Relaxed structures: Cu9Ga4 with Bi on 3 of 16 Ga sites

The cell and atoms relaxed within their starting symmetry. The learned potential PET-MAD chose the sites of any additives.

The crystal (Bi3Cu36Ga13), relaxed in r2SCAN:
{"group": "R3m", "cell": {"a": 12.414, "c": 15.559}, "sites": [["Bi", "9b", 0.1866, 0.0933, 0.2802], ["Cu", "3a", 0, 0, 0.1398], ["Cu", "3a", 0, 0, 0.4152], ["Cu", "3a", 0, 0, 0.6808], ["Cu", "9b", 0.0688, 0.1377, 0.5473], ["Cu", "9b", 0.0917, 0.5458, 0.068], ["Cu", "9b", 0.0986, 0.5493, 0.8369], ["Cu", "9b", 0.1035, 0.5517, 0.5323], ["Cu", "9b", 0.1992, 0.0996, 0.7768], ["Cu", "9b", 0.2073, 0.4145, 0.2877], ["Cu", "9b", 0.2153, 0.4306, 0.7713], ["Cu", "9b", 0.2185, 0.4369, 0.6045], ["Cu", "9b", 0.221, 0.1105, 0.4536], ["Cu", "18c", 0.0088, 0.323, 0.0248], ["Ga", "3a", 0, 0, 0.8658], ["Ga", "9b", 0.0813, 0.1627, 0.0216], ["Ga", "9b", 0.1089, 0.5545, 0.3618], ["Ga", "18c", 0.016, 0.3697, 0.1872]]}
